Relaxed structures from a DFT study of a Si vacancy near the interface of SiO2 on the polar faces of 4H-SiC

They can include metastable forms and reference structures, such as a clean host or a free molecule. Learned potentials proposed many of the starting structures, and made any amorphous part.

A periodic cell (C182H16O126Si239, charge -2, net moment 2 μB), relaxed in HSE06:
563
Lattice="10.6704 11.089 0 -11.524 11.089 0 -0.8096 0.6209 25.9901" pbc="T T T"
C 4.05 4.627 0.496
C 3.627 15.722 0.517
C 3.156 7.621 0.623
C 2.735 18.713 0.643
C 0.963 5.291 0.673
C -4.946 6.862 0.717
C 6.144 6.86 0.709
C -2.828 9.031 0.716
C 8.265 9.028 0.719
C -6.592 12.722 0.657
C 4.505 12.72 0.662
C 0.538 16.389 0.742
C 1.883 2.379 0.776
C -1.089 3.05 0.798
C -1.916 6.066 0.815
C 0.18 8.287 0.818
C -5.796 9.816 0.797
C 5.298 9.815 0.777
C -8.784 10.56 0.776
C 2.314 10.558 0.771
C -0.677 11.202 0.784
C 10.418 11.201 0.784
C -3.565 12.135 0.751
C 7.529 12.13 0.751
C 1.457 13.469 0.779
C -1.514 14.142 0.809
C -4.495 14.978 0.772
C 6.6 14.978 0.795
C -2.348 17.158 0.824
C -0.25 19.378 0.822
Si 2.726 5.842 1.194
Si -7.901 13.997 1.249
Si 3.198 13.982 1.25
Si 2.319 16.94 1.188
Si -6.225 8.087 1.348
Si 4.853 8.067 1.346
Si -4.067 10.327 1.291
Si 7.02 10.32 1.293
Si -5.815 16.221 1.305
Si 5.307 16.217 1.309
Si 0.61 3.591 1.4
Si -2.361 4.319 1.405
Si -0.211 6.569 1.446
Si -3.243 7.318 1.365
Si 1.897 8.806 1.36
Si -1.114 9.494 1.393
Si -7.066 11.048 1.376
Si 4.031 11.034 1.379
Si 1.032 11.745 1.398
Si -10.07 11.756 1.399
Si -4.932 13.271 1.368
Si 6.167 13.262 1.37
Si 0.176 14.666 1.405
Si -2.801 15.411 1.41
Si -3.689 18.407 1.369
Si 1.461 19.91 1.361
Si -1.552 20.589 1.395
Si -1.896 12.454 1.518
Si 9.2 12.457 1.514
Si -0.662 17.673 1.455
C 2.608 5.8 3.01
C -5.675 16.08 3.142
C 2.321 16.933 3.136
C -3.234 7.321 3.244
C -6.226 8.073 3.228
C 4.919 8.242 3.172
C 1.902 8.803 3.238
C -4.066 10.308 3.205
C 7.04 10.318 3.206
C -7.908 13.985 3.166
C 3.191 13.991 3.174
C 5.296 16.201 3.206
C -3.649 18.409 3.247
C 1.475 19.895 3.245
C 0.606 3.592 3.274
C -2.367 4.355 3.274
C -0.243 6.579 3.299
C -1.104 9.521 3.27
C -7.067 11.036 3.252
C 4.026 11.045 3.255
C -10.06 11.754 3.274
C 1.038 11.755 3.274
C -1.925 12.478 3.349
C 9.17 12.474 3.346
C -4.933 13.23 3.25
C 6.163 13.239 3.252
C 0.195 14.696 3.278
C -2.781 15.447 3.279
C -0.649 17.66 3.305
C -1.527 20.61 3.273
Si 2.355 4.182 3.786
Si 1.545 7.03 3.815
Si -4.51 8.571 3.842
Si 1.914 15.214 3.83
Si 4.019 17.431 3.83
Si 0.206 1.901 3.926
Si -0.644 4.847 3.889
Si -3.659 5.594 3.859
Si -1.518 7.798 3.891
Si 6.587 8.561 3.86
Si -7.495 9.312 3.872
Si 3.597 9.291 3.885
Si 0.622 10.012 3.885
Si -2.373 10.749 3.907
Si 8.722 10.753 3.907
Si -5.356 11.518 3.869
Si 5.739 11.51 3.869
Si -8.344 12.282 3.86
Si 2.755 12.267 3.864
Si -0.218 12.981 3.93
Si -3.235 13.727 3.899
Si 7.871 13.722 3.897
Si -6.234 14.486 3.859
Si 4.881 14.474 3.851
Si -1.08 15.931 3.902
Si -4.101 16.693 3.876
Si 1.067 18.162 3.859
Si -1.95 18.893 3.898
Si 0.187 21.119 3.888
C 2.35 4.137 5.718
C 1.503 7.069 5.731
C -4.509 8.566 5.741
C 1.918 15.215 5.74
C 4.026 17.433 5.734
C 0.203 1.901 5.801
C -0.653 4.85 5.772
C -3.656 5.596 5.751
C 4.485 6.359 5.85
C -1.513 7.807 5.775
C 6.599 8.573 5.751
C -7.491 9.306 5.766
C 3.61 9.307 5.772
C 0.622 10.027 5.78
C -2.374 10.754 5.787
C 8.726 10.759 5.788
C -5.354 11.507 5.761
C 5.743 11.506 5.762
C -8.34 12.266 5.764
C 2.757 12.264 5.767
C -0.225 12.985 5.804
C -3.228 13.722 5.78
C 7.87 13.722 5.777
C -6.209 14.473 5.754
C 4.886 14.471 5.751
C -1.078 15.937 5.78
C -4.073 16.686 5.76
C 1.068 18.163 5.754
C -1.938 18.898 5.78
C 0.195 21.12 5.782
Si 2.821 5.864 6.341
Si -5.819 16.238 6.348
Si 0.66 3.641 6.366
Si -2.361 4.363 6.369
Si -0.194 6.579 6.355
Si -3.228 7.329 6.36
Si 4.883 8.028 6.358
Si -6.213 8.07 6.371
Si 1.916 8.782 6.376
Si -1.083 9.529 6.397
Si -4.083 10.28 6.396
Si 7.015 10.274 6.399
Si -7.062 11.034 6.389
Si 4.037 11.016 6.391
Si -10.04 11.764 6.401
Si 1.057 11.752 6.403
Si -1.947 12.486 6.386
Si 9.157 12.487 6.385
Si -4.945 13.237 6.377
Si 6.161 13.224 6.378
Si -7.912 14.002 6.373
Si 3.187 13.98 6.388
Si 0.214 14.717 6.382
Si -2.802 15.455 6.376
Si 5.305 16.2 6.36
Si 2.336 16.934 6.384
Si -0.645 17.668 6.372
Si -3.666 18.416 6.365
Si 1.48 19.89 6.39
Si -1.515 20.622 6.4
C -0.208 6.584 8.242
C -3.234 7.334 8.238
C 5.301 16.203 8.245
C -3.659 18.424 8.245
C 0.649 3.632 8.254
C -2.363 4.36 8.251
C 2.754 5.842 8.285
C -6.21 8.066 8.267
C 4.896 8.088 8.286
C -9.189 8.799 8.283
C 1.911 8.797 8.278
C -1.083 9.536 8.284
C -4.081 10.28 8.29
C 7.018 10.287 8.295
C -7.061 11.024 8.289
C 4.038 11.027 8.293
C -10.042 11.762 8.294
C 1.056 11.759 8.295
C -1.945 12.48 8.261
C 9.153 12.484 8.26
C -4.939 13.215 8.265
C 6.157 13.218 8.263
C -7.908 13.979 8.283
C 3.189 13.977 8.289
C 0.222 14.717 8.262
C -2.787 15.445 8.259
C -5.779 16.189 8.262
C 2.334 16.933 8.283
C -0.636 17.672 8.251
C -1.511 20.627 8.287
Si -1.048 3.11 8.841
Si -1.926 6.118 8.816
Si -1.482 14.196 8.847
Si -4.531 14.948 8.841
Si 6.569 14.949 8.831
Si -2.363 17.205 8.824
Si 1.065 5.351 8.902
Si -4.93 6.834 8.884
Si -7.907 7.568 8.913
Si 3.2 7.562 8.903
Si 0.206 8.299 8.893
Si -2.797 9.047 8.898
Si -5.787 9.788 8.918
Si 5.311 9.786 8.927
Si -8.764 10.528 8.912
Si 2.337 10.518 8.91
Si -11.758 11.27 8.904
Si -0.661 11.265 8.904
Si -3.649 12.009 8.913
Si 7.452 12.009 8.914
Si -6.641 12.749 8.933
Si 4.459 12.741 8.938
Si -9.608 13.498 8.916
Si 1.486 13.489 8.922
Si -7.484 15.709 8.904
Si 3.609 15.698 8.915
Si 0.627 16.436 8.909
Si -5.366 17.92 8.881
Si -0.228 19.392 8.899
Si -3.229 20.136 8.902
C -1.04 3.095 10.706
C -1.932 6.122 10.668
C -1.467 14.181 10.71
C -4.533 14.931 10.695
C 6.559 14.939 10.684
C -2.359 17.21 10.674
C 1.052 5.342 10.82
C -4.929 6.832 10.783
C -7.902 7.569 10.82
C 3.196 7.569 10.821
C 0.198 8.295 10.788
C -2.799 9.046 10.795
C -5.786 9.785 10.825
C 5.314 9.792 10.836
C -8.767 10.526 10.803
C 2.331 10.525 10.803
C -11.762 11.276 10.799
C -0.665 11.274 10.798
C -3.642 12.011 10.826
C 7.455 12.015 10.827
C -9.613 13.5 10.828
C 1.485 13.499 10.83
C -7.482 15.698 10.823
C 3.614 15.7 10.823
C 0.628 16.432 10.82
C -5.355 17.92 10.788
C -0.231 19.385 10.791
C -3.226 20.136 10.8
C -6.641 12.74 10.868
C 4.456 12.742 10.87
Si -2.36 4.356 11.083
Si -2.789 15.442 11.089
Si -1.507 1.429 11.447
Si 0.607 3.624 11.449
Si -5.323 5.094 11.382
Si 2.768 5.844 11.443
Si -0.254 6.561 11.388
Si -3.211 7.299 11.379
Si -9.199 8.801 11.413
Si 1.902 8.797 11.411
Si -1.079 9.541 11.388
Si -4.074 10.28 11.434
Si 7.022 10.283 11.438
Si -10.05 11.768 11.402
Si 1.049 11.763 11.403
Si -1.934 12.514 11.448
Si -4.915 13.253 11.448
Si 6.182 13.255 11.445
Si -5.75 16.182 11.381
Si 2.339 16.933 11.448
Si -0.684 17.651 11.392
Si -3.642 18.389 11.383
Si -1.51 20.633 11.39
Si -6.194 8.062 11.457
Si 4.903 8.062 11.456
Si -7.073 11.001 11.475
Si 4.025 11 11.478
Si -7.92 13.995 11.492
Si 3.177 13.991 11.496
Si 0.18 14.71 11.453
C -2.355 4.338 12.808
C -2.779 15.427 12.814
C -5.277 5.082 13.265
C -0.284 6.531 13.293
C -3.194 7.268 13.277
C -9.217 8.797 13.29
C 1.88 8.796 13.29
C -1.079 9.557 13.26
C -4.076 10.279 13.325
C 7.023 10.282 13.33
C -10.046 11.767 13.262
C 1.051 11.767 13.263
C -5.703 16.17 13.267
C -0.709 17.62 13.295
C -3.62 18.358 13.282
C -1.506 20.647 13.262
C -1.512 1.453 13.428
C 0.566 3.626 13.407
C 2.787 5.859 13.354
C -6.177 8.055 13.402
C 4.921 8.056 13.406
C -7.076 10.981 13.402
C 4.02 10.982 13.405
C -1.94 12.54 13.428
C -4.901 13.266 13.383
C 6.196 13.268 13.38
C 0.139 14.714 13.409
C 2.359 16.948 13.355
C -7.94 14.011 13.461
C 3.157 14.012 13.461
Si -0.901 4.793 13.835
Si -3.456 5.436 13.782
Si -1.499 7.813 13.837
Si -1.328 15.882 13.841
Si -3.884 16.525 13.785
Si -1.926 18.903 13.84
Si -2.739 2.882 13.866
Si -6.541 6.298 13.914
Si 4.557 6.298 13.914
Si 1.423 7.071 13.886
Si -10.478 10.047 13.877
Si 0.62 10.045 13.877
Si -2.366 10.774 13.922
Si 8.732 10.776 13.925
Si -3.166 13.97 13.869
Si 0.996 18.161 13.888
Si 0.226 1.875 13.987
Si 2.249 4.198 14.034
Si -4.431 8.525 13.951
Si 6.665 8.526 13.955
Si -7.54 9.216 14.027
Si 3.557 9.215 14.028
Si -5.353 11.519 13.961
Si 5.744 11.519 13.961
Si -8.362 12.238 13.957
Si 2.735 12.236 13.958
Si -0.202 12.961 13.987
Si -6.174 14.505 13.954
Si 4.924 14.504 13.954
Si 1.821 15.285 14.036
C -2.375 4.408 15.124
C -2.801 15.495 15.13
H 1.262 7.142 15.334
H 0.839 18.233 15.336
O -6.307 6.162 15.546
O 4.79 6.161 15.546
O -1.557 7.941 15.469
O -10.426 10.212 15.524
O 0.669 10.213 15.524
O -1.98 19.033 15.472
O -4.106 8.558 15.584
O 6.995 8.562 15.588
O -7.772 8.94 15.648
O 3.324 8.941 15.649
O -2.362 10.509 15.554
O 8.74 10.512 15.558
O -5.46 11.529 15.581
O 5.635 11.535 15.58
O -8.572 12.116 15.589
O 2.522 12.119 15.59
O -6.013 14.717 15.588
O 5.084 14.719 15.587
O 0.426 1.655 15.65
O 1.993 4.485 15.653
O -0.003 12.745 15.651
O 1.565 15.575 15.655
Si -2.61 8.999 16.115
Si -3.033 20.091 16.117
H -2.394 4.45 16.209
Si -9.996 11.631 16.211
Si 1.099 11.631 16.212
H -2.819 15.534 16.215
Si -6.342 16.003 16.51
Si 4.754 16.004 16.511
H -0.71 1.761 17.072
Si 2.398 5.136 17.086
O 2.44 6.75 17.087
Si -8.027 8.248 17.105
Si 3.071 8.247 17.105
Si -5.313 11.84 17.141
Si 5.784 11.842 17.141
H -1.135 12.848 17.079
Si 1.97 16.226 17.088
O 2.012 17.84 17.088
O -4.083 12.865 17.329
O 7.015 12.866 17.325
O -7.647 15.662 17.401
O 3.449 15.663 17.4
O -4.834 5.277 17.649
O -5.26 16.365 17.649
O -2.352 8.94 17.683
O -6.646 12.555 17.737
O 4.452 12.558 17.737
O -2.773 20.032 17.686
O -6.573 8.191 17.794
O 4.525 8.191 17.795
O -9.879 11.489 17.813
O 1.218 11.489 17.814
O -1.086 1.553 17.936
O -5.043 10.411 17.866
O 6.054 10.412 17.864
O -1.514 12.636 17.941
O -9.024 9.095 18.059
O 2.073 9.094 18.059
O 1.503 4.592 18.319
O 1.077 15.684 18.323
Si -2.923 13.244 18.385
Si 8.174 13.245 18.382
O -2.395 3.778 18.51
O -2.815 14.865 18.512
Si -5.531 9.072 18.639
Si 5.567 9.074 18.638
O -2.161 6.478 18.71
O -2.588 17.566 18.705
Si -2.716 7.987 18.929
Si -9.625 10.318 18.933
Si 1.471 10.317 18.933
Si -3.141 19.075 18.928
O -4.327 8.074 19.037
O -4.751 19.167 19.038
Si -6.983 13.308 19.135
Si 4.114 13.308 19.136
Si -5.231 5.038 19.242
Si -5.657 16.125 19.241
O -8.542 13.699 19.271
O 2.554 13.699 19.271
O -6.051 14.573 19.409
O 5.042 14.577 19.412
Si -2.414 5.071 19.486
Si -2.839 16.16 19.485
Si 1.877 3.717 19.646
Si 1.452 14.807 19.647
H -6.28 5.938 19.713
O 0.064 10.018 19.655
H -6.705 17.024 19.714
O -0.361 21.105 19.657
O -3.351 12.546 19.779
O 7.747 12.542 19.774
O -6.244 9.555 19.989
O 4.856 9.558 19.989
O -3.891 5.229 20.128
O -4.315 16.317 20.127
O 0.52 3.01 20.173
O -8.59 10.659 20.153
O 2.506 10.66 20.151
O 0.095 14.105 20.18
O -2.059 8.598 20.253
O -6.572 12.251 20.275
O 4.523 12.253 20.275
O -2.476 19.675 20.256
O -1.324 4.844 20.646
O -1.748 15.941 20.646
Si -7.044 10.767 20.67
Si 4.052 10.768 20.671
Si -1.01 9.684 20.817
Si -1.435 20.77 20.817
O 2.423 4.661 20.869
O 2.004 15.75 20.872
Si -0.517 3.591 21.287
O -1.852 10.975 21.305
O 9.239 10.966 21.304
Si -2.853 12.25 21.282
Si 8.242 12.245 21.278
Si -0.945 14.688 21.291
O -1.554 2.449 21.724
O -1.983 13.547 21.729
O 1.026 6.681 21.767
O 0.623 17.781 21.766
O -0.248 9.001 22.067
O -0.67 20.091 22.07
Si 1.648 5.24 22.182
O -6.579 10.686 22.217
O 4.516 10.688 22.217
O -4.179 12.025 22.201
O 6.915 12.026 22.194
Si 1.229 16.332 22.18
O 0.413 4.199 22.48
O -0.011 15.301 22.482
Si 0.173 7.62 22.775
Si -0.234 18.715 22.774
Si -5.475 11.532 23.072
Si 5.622 11.533 23.07
O -1.167 6.793 23.207
O -1.552 17.872 23.228
O 2.534 5.488 23.504
O 2.109 16.581 23.51
O -6.304 12.661 23.838
O 4.792 12.667 23.832
O 1.131 7.909 24.045
O -2.317 4.449 24.107
O -2.691 15.549 24.132
O 0.721 19.002 24.05
O -7.408 14.786 24.222
O 3.684 14.787 24.244
O -1.363 2.028 24.336
O -6.031 5.999 24.325
O -7.171 8.188 24.291
O 3.921 8.188 24.275
O -4.436 8.257 24.301
O 2.354 10.109 24.331
O -4.933 10.655 24.296
O 6.171 10.658 24.292
O -1.772 13.124 24.339
O -6.461 17.088 24.312
O -4.863 19.342 24.303
O -8.735 10.114 24.351
O -2.393 10.384 24.359
O -11.105 11.262 24.355
O -0.007 11.263 24.352
O -8.893 12.666 24.38
O 2.204 12.664 24.383
O -2.817 21.463 24.365
Si -1.555 5.867 24.474
Si -1.939 16.965 24.506
Si -7.849 16.257 24.625
Si 3.249 16.261 24.627
Si -5.787 7.518 24.845
Si 5.299 7.516 24.841
Si -8.664 8.565 24.789
Si 2.425 8.558 24.783
Si -7.445 13.298 24.768
Si 3.652 13.29 24.771
Si -3.787 9.678 24.857
Si 7.306 9.673 24.859
Si -9.606 11.328 24.928
Si 1.495 11.318 24.925
Si -1.469 11.634 24.917
Si 9.622 11.632 24.917
Si -2.319 3.122 25.073
Si -2.729 14.211 25.081
O -0.153 5.629 25.265
O -0.528 16.761 25.318
O -2.584 6.75 25.366
O -4.073 13.223 25.363
O 7.003 13.23 25.362
O -2.975 17.855 25.379
H 0.989 3.012 25.672
H -0.646 8.863 25.715
H -6.634 10.449 25.695
H 4.46 10.468 25.675
H 0.566 14.097 25.675
H -5.258 15.573 25.669
H 5.821 15.584 25.692
H -1.082 19.954 25.719
